Relaxed point defects in CoNiSi4 (P4/mmm)

Each is one defect in a periodic cell, named by the atoms that it adds and removes. Nearby atoms may have rearranged, and its site needn't be the most stable one. Unless it was free, the lattice is the bulk crystal's, which may come from another functional.

V in place of one Co atom (Co9Ni10Si40V), relaxed in r2SCAN:
60
Lattice="3.7727 7.5453 -5.3296 3.7727 7.5453 5.3296 7.5453 -3.7727 5.3296" pbc="T T T"
Ni 5.678 5.633 -2.633
Ni 5.685 9.451 -2.633
Si 1.885 3.767 -1.301
Si 5.645 3.757 -1.304
Si 3.769 5.655 -1.303
Si 7.551 5.658 -1.301
Si 5.663 7.541 -1.303
Si 7.561 9.418 -1.304
V 0 0 0
Co 3.769 3.77 0
Co 7.509 3.764 0
Co 3.773 7.545 0
Co 7.548 7.541 0
Co 7.554 11.281 0
Si 3.779 1.891 1.313
Si 7.539 1.881 1.313
Si 1.885 3.767 1.301
Si 5.645 3.757 1.304
Si 3.769 5.655 1.303
Si 7.551 5.658 1.301
Si 5.663 7.541 1.303
Si 9.427 7.552 1.313
Si 7.561 9.418 1.304
Si 9.437 11.312 1.313
Si 1.967 -0.001 1.375
Si 9.351 3.773 1.375
Si 11.319 5.74 1.375
Si 7.545 13.124 1.375
Ni 5.678 5.633 2.633
Ni 5.685 9.451 2.633
Ni 5.659 1.886 2.665
Ni 9.406 1.867 2.697
Ni 9.413 5.685 2.697
Ni 9.432 9.432 2.665
Si 7.546 -1.806 3.954
Si 5.654 0.006 4.017
Si 7.53 1.9 4.026
Si 5.664 3.766 4.017
Si 9.428 3.777 4.027
Si 3.772 5.578 3.954
Si 7.54 5.66 4.029
Si 11.322 5.663 4.027
Si 5.74 7.545 3.954
Si 9.446 7.561 4.026
Si 13.205 7.551 4.029
Si 7.552 9.437 4.017
Si 11.312 9.427 4.017
Si 13.124 11.319 3.954
Co 7.537 0.036 5.33
Co 7.543 3.777 5.33
Co 11.322 7.548 5.33
Co 7.582 7.554 5.33
Si 7.53 1.9 6.633
Si 9.428 3.777 6.633
Si 7.54 5.66 6.63
Si 11.322 5.663 6.633
Si 9.446 7.561 6.633
Si 13.205 7.551 6.63
Ni 9.406 1.867 7.962
Ni 9.413 5.685 7.962
